Relaxed structures: amorphous Sn42In29Zn29 oxide

A learned potential made each cell by melting and quenching, and DFT then relaxed it at 0 K.

A cell of the glass, with its volume free (In12O61Sn16Zn11), relaxed in r2SCAN+rVV10:
100
Lattice="10.8364 0 0 0 10.8364 0 0 0 10.8364" pbc="T T T"
O 1.688 6.534 0.147
O 1.05 3.459 0.46
O 6.244 9.314 0.575
Sn 10.187 2.147 0.722
In 5.748 7.302 0.787
Sn 9.625 9.818 0.828
O 4.005 3.601 0.871
O 9.72 6.105 0.967
O 2.888 9.464 1.093
O 8.505 0.825 1.159
O 5.401 1.04 1.21
O 0.181 0.34 1.418
O 6.771 3.249 1.496
Sn 8.365 4.648 1.537
O 4.049 6.168 1.478
O 6.81 5.865 1.811
Sn 4.873 10.001 1.818
Zn 2.351 3.286 2.031
O 8.947 8.595 2.212
O 9.729 3.239 2.351
In 5.161 4.66 2.433
In 2.674 7.449 2.436
Sn 6.985 1.532 2.546
O 4.907 8.225 2.73
Sn 1.709 10.667 2.662
In 10.21 6.937 2.847
O 1.184 5.887 2.888
O 0.937 8.75 2.886
O 1.654 1.84 3.042
O 3.652 10.738 3.213
O 6.382 10.537 3.294
O 8.731 5.252 3.515
O 3.327 4.135 3.589
Zn 7.597 8.948 3.56
O 5.36 2.102 3.826
O 7.945 2.354 4.102
O 5.733 4.918 4.44
Sn 9.555 3.597 4.458
O 3.07 7.08 4.456
O 1.182 10.753 4.615
Sn 2.006 5.375 4.659
Sn 4.844 0.397 4.84
O 0.74 3.772 4.771
O 9.85 7.345 4.829
Zn 4.78 7.868 4.804
O 8.751 9.903 4.868
O 6.75 7.872 5.031
In 10.708 9.195 4.981
Sn 1.372 1.844 5.202
Sn 4.541 3.454 5.181
Zn 8.341 0.872 5.26
In 7.37 5.867 5.283
O 3.397 1.726 5.547
O 10.078 1.843 5.468
O 4.202 9.587 5.713
O 6.531 0.321 6.069
O 8.968 4.751 6.109
O 3.146 4.541 6.255
O 1.069 6.197 6.272
In 7.582 9.229 6.598
Zn 10.026 6.396 6.651
O 5.596 2.954 6.769
O 0.719 9.55 6.836
O 3.935 7.243 7.045
In 2.686 8.998 6.99
O 1.203 1.926 7.267
O 6.622 5.808 7.337
O 9.035 7.901 7.503
Zn 6.75 1.588 7.568
O 8.932 10.701 7.619
In 10.015 1.632 7.685
Sn 2.43 5.875 7.697
O 8.296 2.646 7.91
Zn 4.826 3.842 8.191
O 6.224 8.909 8.153
Sn 5.401 7.067 8.447
In 7.945 4.545 8.522
O 1.652 7.596 8.467
In 10.328 9.315 8.462
Zn 4.267 0.305 8.897
O 1.345 4.581 8.889
O 3.993 5.373 8.933
O 9.642 5.808 8.95
O 2.84 10.019 8.86
In 1.736 2.53 9.225
O 6.028 0.876 9.303
O 3.768 2.217 9.309
Zn 8.462 7.355 9.364
O 6.241 3.82 9.578
O 10.785 1.484 9.715
Zn 6.853 9.976 9.707
O 6.784 6.626 9.89
O 4.235 7.779 10.045
O 8.649 9.244 10.022
Sn 2.303 8.461 10.173
Sn 0.119 5.248 10.428
O 0.348 9.113 10.396
Sn 5.384 2.474 10.684
O 9.198 3.775 10.659
Zn 3.308 5.33 10.76

A cell of the glass, with its volume free (In10O61Sn17Zn12), relaxed in r2SCAN+rVV10:
100
Lattice="10.9709 0 0 0 10.9709 0 0 0 10.9709" pbc="T T T"
Sn 2.54 6.621 0.161
O 6.156 8.704 0.156
Sn 2.31 10.585 0.161
In 2.253 3.196 0.292
Sn 5.474 4.839 0.335
In 10.079 4.781 0.352
O 7.088 6 0.618
O 0.689 7.219 0.809
O 9.077 8.006 0.802
O 4.256 10.369 0.804
O 2.749 1.422 1.201
O 3.6 4.7 1.159
O 0.778 4.127 1.417
O 10.12 1.358 1.521
Zn 4.928 8.41 1.61
O 6.259 4.077 2.047
O 3.154 7.214 1.976
O 9.25 4.567 2.214
O 1.862 10.219 2.163
Sn 3.855 0.271 2.627
In 1.352 8.188 2.671
O 10.433 9.191 2.728
In 7.564 5.777 2.778
Sn 0.018 0.193 2.856
O 5.692 1.068 2.933
Zn 3.901 5.661 3.029
O 5.703 6.885 3.058
Sn 10.865 3.92 3.262
O 4.26 9.329 3.258
Sn 5.898 2.933 3.581
O 0.255 2.051 3.874
O 9 6.825 3.856
O 7.136 9.172 3.914
O 1.592 4.708 4.147
Sn 9.083 8.779 4.168
O 3.258 1.177 4.281
O 4.302 3.941 4.268
O 9.254 10.913 4.369
O 1.046 7.673 4.645
Sn 5.36 8.308 4.591
O 0.898 10.684 4.614
O 6.899 4.615 4.661
O 7.212 2.129 4.831
In 7.102 0.091 4.852
O 9.817 4.277 4.901
O 3.786 6.654 4.85
In 2.572 2.929 5.179
Zn 9.792 6.164 5.567
O 5.262 10.126 5.625
Sn 10.701 0.967 5.746
In 5.233 5.321 5.749
Sn 1.969 6.175 5.651
Zn 3.515 0.061 5.868
Sn 8.257 3.546 5.91
Zn 0.827 9.196 5.911
O 9.238 8.233 6.136
O 6.058 7.271 6.219
O 1.185 2.112 6.516
O 2.684 4.522 6.605
O 2.618 9.489 6.601
O 9.328 2.025 6.66
O 0.341 6.108 6.747
O 7.623 10.597 6.88
O 3.857 1.752 6.96
O 8.491 5.268 7.009
Zn 7.869 7.2 7.114
O 10.891 10.472 7.106
Zn 5.823 10.224 7.517
O 7.18 2.983 7.6
O 5.094 4.77 7.715
O 3.095 6.924 7.673
Zn 9.236 9.783 7.73
Zn 7.959 1.223 8.059
In 2.119 1.629 8.256
Zn 5.214 7.154 8.28
In 5.257 2.552 8.396
Sn 3.224 5.03 8.477
Sn 2.696 8.843 8.464
Zn 0.09 6.283 8.579
O 4.777 9.009 8.59
O 6.992 6.623 8.833
O 0.738 8.138 8.895
O 5.935 0.651 8.956
In 7.951 4.52 8.977
O 8.956 8.528 9.155
O 2.667 10.823 9.18
O 9.003 0.318 9.353
O 3.351 3.173 9.363
O 9.542 5.919 9.734
O 1.642 5.342 9.783
O 0.967 2.029 9.991
O 6.249 3.649 9.993
O 4.296 6.1 10.049
O 9.278 3.205 10.178
Zn 5.467 10.266 10.22
Sn 10.116 1.362 10.515
Sn 7.659 7.613 10.471
O 2.783 8.545 10.512
Sn 10.535 8.527 10.521
O 0.287 10.369 10.877

A cell of the glass, with its volume free (In12O61Sn16Zn11), relaxed in r2SCAN+rVV10:
100
Lattice="10.7979 0 0 0 10.7979 0 0 0 10.7979" pbc="T T T"
O 9.249 2.159 0.099
O 8.869 4.868 0.068
Zn 4.623 3.348 0.18
O 10.435 10.514 0.165
Sn 6.755 0.81 0.424
O 9.584 7.672 0.549
O 4.792 0.411 0.608
O 2.075 0.607 0.841
Zn 3.078 8.554 1.134
O 6.182 2.725 1.164
O 0.749 4.656 1.217
Sn 0.502 6.813 1.493
In 9.784 3.465 1.633
O 7.167 6.869 1.729
O 3.368 3.092 1.824
O 1.336 8.617 2.049
Sn 3.525 1.039 2.117
In 0.535 10.571 2.099
O 7.328 0.632 2.285
Zn 8.615 7.992 2.266
O 3.79 9.533 2.609
O 2.203 6.367 2.727
Sn 2.208 4.374 2.839
O 10.128 1.384 2.931
O 8.178 3.934 2.917
O 9.655 9.427 2.971
O 9.989 6.647 3.066
Sn 6.551 2.542 3.158
In 6.604 5.826 3.44
O 2.028 1.049 3.531
O 4.917 1.153 3.588
O 0.384 3.789 3.552
Sn 8.674 0.176 3.756
In 5.517 9.473 3.753
O 5.636 4.071 4.046
O 5.294 7.364 3.967
In 2.601 8.213 4.029
In 9.569 4.944 4.411
O 7.424 9.493 4.387
Zn 10.328 8.018 4.538
O 7.501 1.604 4.642
O 2.922 4.283 4.713
In 0.39 2.093 4.818
O 0.985 9.233 4.853
O 7.879 5.933 5.096
In 3.315 0.729 5.156
O 4.033 9.626 5.263
O 9.73 0.476 5.573
O 3.061 6.975 5.629
O 9.484 3.25 5.701
O 0.063 6.171 5.657
Zn 4.633 3.934 5.764
Zn 5.069 6.995 5.857
Sn 1.99 5.419 6.231
O 1.594 1.089 6.282
O 9.431 8.452 6.343
Zn 7.596 9.218 6.326
Sn 8.369 1.753 6.506
O 4.219 2.039 6.511
O 1.141 3.565 6.503
Zn 7.399 4.897 6.672
In 0.391 10.067 6.777
O 5.567 5.423 6.871
O 6.002 8.35 6.979
O 7.12 0.265 7.076
Zn 3.967 9.018 7.113
O 6.875 2.994 7.184
O 3.34 4.417 7.534
Sn 9.963 6.882 7.497
Zn 10.43 3.897 7.627
O 2.099 9.205 7.591
Sn 5.619 1.435 7.904
Sn 2.388 2.571 7.855
O 8.977 5.19 7.867
O 1.09 6.074 7.991
O 9.387 2.331 8.227
O 3.762 7.193 8.191
O 9.795 10.566 8.422
O 4.813 10.414 8.461
O 1.581 0.868 8.803
Sn 4.765 5.591 8.791
O 10.776 8.155 8.843
Sn 1.985 7.746 8.967
O 8.186 7.669 9.023
In 6.161 8.82 9.013
O 4.02 2.151 9.164
O 0.912 3.288 9.239
O 6.802 1.74 9.506
In 8.071 3.439 9.508
Sn 10.585 1.289 9.609
O 6.476 4.765 9.609
In 3.238 0.168 9.866
Sn 9.385 9.162 9.908
O 5.718 7.125 10.071
Zn 1.724 4.749 10.225
O 3.113 8.941 10.158
O 3.688 4.827 10.288
O 7.443 9.853 10.437
Sn 7.553 6.346 10.584
O 1.645 6.704 10.655

A cell of the glass, with its volume free (In12O63Sn17Zn11), relaxed in r2SCAN+rVV10:
103
Lattice="10.9415 0 0 0 10.9415 0 0 0 10.9415" pbc="T T T"
In 10.845 6.881 0.172
O 6.942 4.546 0.329
In 4.413 7.402 0.351
O 1.608 0.885 0.539
Sn 2.607 4.746 0.498
Sn 8.785 9.903 0.637
Zn 10.783 1.354 1.076
O 7.863 1.932 1.234
Sn 8.592 3.863 1.202
O 10.428 8.744 1.24
O 6.956 10.123 1.244
O 9.14 5.888 1.283
O 2.781 8.446 1.421
Sn 2.803 10.45 1.422
O 6.196 7.161 1.483
Sn 6.087 0.938 1.662
O 1.028 5.902 1.706
O 5.212 2.877 1.811
O 3.681 6 1.843
O 2.373 3.52 2.018
O 10.289 2.931 2.121
O 9.672 0.055 2.39
O 4.314 0.294 2.443
Sn 2.293 6.93 2.954
O 1.512 10.61 2.967
Zn 5.43 6.528 3.127
O 7.99 4.035 3.17
Sn 10.684 9.42 3.169
In 8.714 1.784 3.314
Sn 3.895 3.068 3.302
In 8.917 6.185 3.346
In 0.751 3.996 3.359
O 6.827 0.924 3.548
O 9.033 8.281 3.712
O 0.822 7.879 3.858
O 4.861 4.729 4.071
O 3.875 7.49 4.11
O 2.101 2.431 4.171
O 2.119 5.357 4.313
O 10.29 5.113 4.392
O 7.147 6.544 4.505
Zn 6.734 4.442 4.578
Sn 1.887 0.548 4.798
Sn 5.583 0.272 4.929
O 4.663 2.069 4.884
O 5.869 9.192 5.021
O 9.574 2.061 5.098
O 0.287 10.104 5.081
O 3.58 10.505 5.187
Sn 7.778 8.341 5.357
O 8.314 10.255 5.574
In 3.616 5.348 5.705
Zn 0.539 8.189 5.794
Sn 4.01 8.606 5.774
Zn 10.377 5.48 6.237
In 10.042 0.385 6.273
O 6.754 3.766 6.343
O 1.075 1.359 6.406
Zn 8.526 2.867 6.481
O 9.825 7.413 6.466
O 4.776 6.85 6.583
O 6.24 0.769 6.719
O 2.22 8.212 6.677
O 3.51 3.798 7.038
In 5.163 2.529 7.148
Zn 1.695 3.062 7.125
O 9.166 4.457 7.413
O 0.987 4.998 7.35
O 7.387 8.248 7.409
Zn 7.697 10.471 7.447
O 4.552 9.375 7.709
O 9.077 1.534 7.876
O 9.775 9.885 7.935
Zn 7.325 4.741 8.027
Sn 5.5 7.617 8.31
O 4.064 1.159 8.428
Sn 9.507 7.97 8.449
Zn 1.933 6.206 8.543
In 2.318 9.039 8.702
O 1.444 10.831 8.743
Zn 10.603 0.536 8.926
O 0.886 2.48 8.925
O 6.395 3.141 8.934
In 10.559 4.244 9.001
O 6.57 6.144 9.03
O 3.412 7.314 9.211
O 0.57 7.84 9.206
O 7.188 10.809 9.238
Sn 5.225 10.661 9.375
O 9.479 6.173 9.51
Sn 2.443 1.378 9.662
In 7.966 1.765 9.731
O 5.618 8.658 10.038
O 1.178 5.255 10.146
O 8.566 8.398 10.268
O 3.319 3.004 10.449
O 9.322 3.29 10.356
O 3.495 10.389 10.418
O 4.34 5.269 10.49
O 9.645 0.488 10.613
O 5.628 1.353 10.688
Sn 5.319 3.49 10.671
In 7.5 6.607 10.877

A cell of the glass, with its volume free (In12O64Sn17Zn12), relaxed in r2SCAN+rVV10:
105
Lattice="10.9169 0 0 0 10.9169 0 0 0 10.9169" pbc="T T T"
O 9.609 7.503 0.029
O 2.282 2.668 0.053
In 8.281 0.848 0.182
Sn 10.32 9.422 0.214
Zn 3.493 1.095 0.26
Zn 6.452 9.354 0.502
O 3.71 5.379 0.557
O 10.43 0.541 0.677
O 0.971 5.578 1.109
O 4.787 2.245 1.171
O 8.433 9.783 1.212
O 2.636 10.637 1.199
O 6.207 4.766 1.313
Zn 2.248 7.022 1.298
O 6.275 7.453 1.26
In 8.259 6.617 1.421
O 10.908 2.764 1.647
O 0.603 8.758 1.732
Zn 7.915 3.55 1.762
Sn 4.365 4.151 2.078
O 7.746 1.448 2.246
O 3.477 8.173 2.179
O 6.031 10.239 2.206
O 9.136 4.929 2.256
Zn 10.883 1.036 2.557
Sn 0.23 4.514 2.628
Sn 5.751 1.269 2.835
Sn 2.925 10.018 3.045
O 2.501 3.887 3.068
O 9.073 7.647 3.11
In 5.286 7.701 3.199
Sn 7.992 10.334 3.18
O 5.623 3.22 3.362
O 4.463 5.669 3.461
Sn 0.077 8.101 3.529
O 3.958 0.869 3.576
O 0.949 6.226 3.744
O 9.91 10.528 3.717
O 1.448 0.698 3.757
O 10.786 3.345 4.241
O 6.775 6.328 4.178
O 1.655 9.04 4.341
O 7.188 8.917 4.417
O 4.382 9.274 4.396
In 2.72 2.297 4.457
O 6.723 0.579 4.552
Sn 5.914 4.616 4.82
In 2.784 5.48 4.761
O 7.52 3.351 5.036
Sn 8.28 7.325 5.069
O 10.233 7.975 5.447
In 0.298 0.268 5.485
O 4.089 3.704 5.494
Sn 9.39 3.56 5.614
O 9.312 5.615 5.567
Zn 5.915 9.977 5.557
O 3.906 6.849 5.901
In 3.038 8.734 5.997
O 9.416 1.526 6.187
Zn 7.263 1.623 6.151
O 1.6 2.032 6.203
O 1.365 5.048 6.235
Sn 10.876 6.438 6.635
O 6.017 5.099 6.761
O 2.012 10.35 6.791
O 7.538 7.612 6.969
O 10.283 10.039 6.95
O 4.92 9.184 7.123
In 5.527 7.072 7.27
O 1.573 7.643 7.251
O 7.238 10.763 7.302
O 4.839 1.139 7.426
O 10.144 3.989 7.425
In 5.241 3.299 7.544
Sn 1.172 3.511 7.548
Sn 9.083 0.269 7.947
In 2.783 0.953 7.935
O 7.242 2.712 7.861
Zn 0.741 9.244 8.028
O 3.172 3.195 8.139
O 10.124 6.878 8.409
Sn 5.616 10.496 8.607
Zn 2.665 6.914 8.686
O 1 1.863 8.76
Zn 8.642 3.471 9.043
O 1.665 5.111 8.983
In 8.255 7.825 8.991
O 4.536 6.54 9.054
O 9.403 1.563 9.382
O 8.973 9.781 9.487
O 6.307 8.806 9.564
O 3.702 10.755 9.563
O 5.135 4.003 9.676
O 0.791 9.922 9.777
Sn 3.118 4.136 9.95
O 7.542 6.11 10.046
O 10.273 4.037 10.072
In 0.056 6.017 10.194
O 6.338 0.569 10.25
O 1.966 7.553 10.343
Zn 6.032 2.507 10.481
Sn 0.205 2.284 10.592
Zn 2.494 9.416 10.597
Sn 5.673 5.958 10.657
O 7.838 2.925 10.88

A cell of the glass, with its volume free (In10O59Sn16Zn12), relaxed in r2SCAN+rVV10:
97
Lattice="10.6592 0 0 0 10.6592 0 0 0 10.6592" pbc="T T T"
Sn 7.85 4.729 0.063
O 3.007 9.183 0.27
In 5.256 2.753 0.446
O 0.196 7.796 0.371
Zn 5.108 10.392 0.524
Zn 8.103 0.593 0.638
O 1.477 5.355 0.635
O 8.591 9.305 0.574
Zn 10.649 1.933 0.723
O 4.711 6.417 0.7
O 3.706 1.179 0.809
O 0.823 10.631 0.783
O 9.47 3.885 0.997
O 7.771 6.549 0.993
O 6.432 0.846 1.554
O 6.741 4.016 1.744
In 3.196 5.607 1.746
Sn 6.093 7.546 1.67
Sn 9.291 7.802 1.777
O 1.285 2.741 1.929
O 9.254 1.376 1.986
O 4.098 3.641 1.993
Sn 1.669 9.226 1.959
Sn 0.384 4.566 2.147
O 4.953 9.207 2.419
Sn 3.041 1.984 2.64
O 2.653 7.671 2.691
In 8.234 2.975 2.794
O 10.137 6.294 2.793
O 10.535 9.018 2.875
O 7.55 8.231 2.966
O 2.376 0.091 3.183
Zn 9.813 0.057 3.291
Zn 5.781 4.749 3.272
O 2.017 5.088 3.349
O 5.271 6.703 3.413
Sn 6.163 10.493 3.371
O 4.931 1.377 3.731
O 9.876 3.86 3.742
O 7.961 10.637 4.104
O 7.537 5.537 4.236
Sn 3.867 8.116 4.221
O 2.401 2.598 4.502
O 7.332 2.688 4.718
O 4.739 4.084 4.731
O 10.59 1.015 4.79
In 9.779 5.812 4.818
Zn 0.428 2.855 4.881
Sn 7.013 7.411 4.857
O 5.634 8.973 4.973
Sn 2.774 4.622 5.161
In 2.056 0.543 5.369
Sn 5.353 2.318 5.55
O 3.325 6.58 5.498
O 8.925 7.643 5.532
O 2.571 9.137 5.46
O 0.767 4.676 5.738
In 8.517 1.07 5.77
Zn 7.303 4.39 5.816
O 3.955 1.039 6.181
O 6.585 1.012 6.726
O 8.865 5.159 6.706
O 6.368 6.554 6.651
O 9.58 10.369 6.93
O 1.289 1.883 7.029
O 3.398 3.971 6.991
O 6.088 3.595 7.117
In 2.534 7.753 7.103
Zn 9.897 8.525 7.05
O 9.155 2.413 7.401
Zn 10.287 4.075 7.433
In 4.921 0.045 7.708
O 0.623 7.327 7.765
Sn 7.905 6.408 7.988
Sn 4.906 4.897 8.112
Sn 10.479 1 8.166
O 3.855 9.024 8.175
O 8.432 8.233 8.428
Zn 7.428 1.807 8.531
Sn 2.421 2.973 8.482
O 3.556 6.356 8.472
O 1.045 4.417 8.622
O 3.463 1.208 8.794
O 0.931 10.021 8.773
O 6.478 5.642 9.23
O 6.194 0.274 9.378
O 9.159 5.522 9.365
Zn 7.424 9.396 9.522
O 9.04 0.723 9.588
O 4.076 3.734 9.564
In 0.543 6.198 9.6
O 1.036 1.932 9.699
In 4.207 7.779 9.809
Sn 2.295 0.225 10.042
O 7.054 2.994 10.025
Zn 10.249 9.467 10.135
O 5.93 8.64 10.619
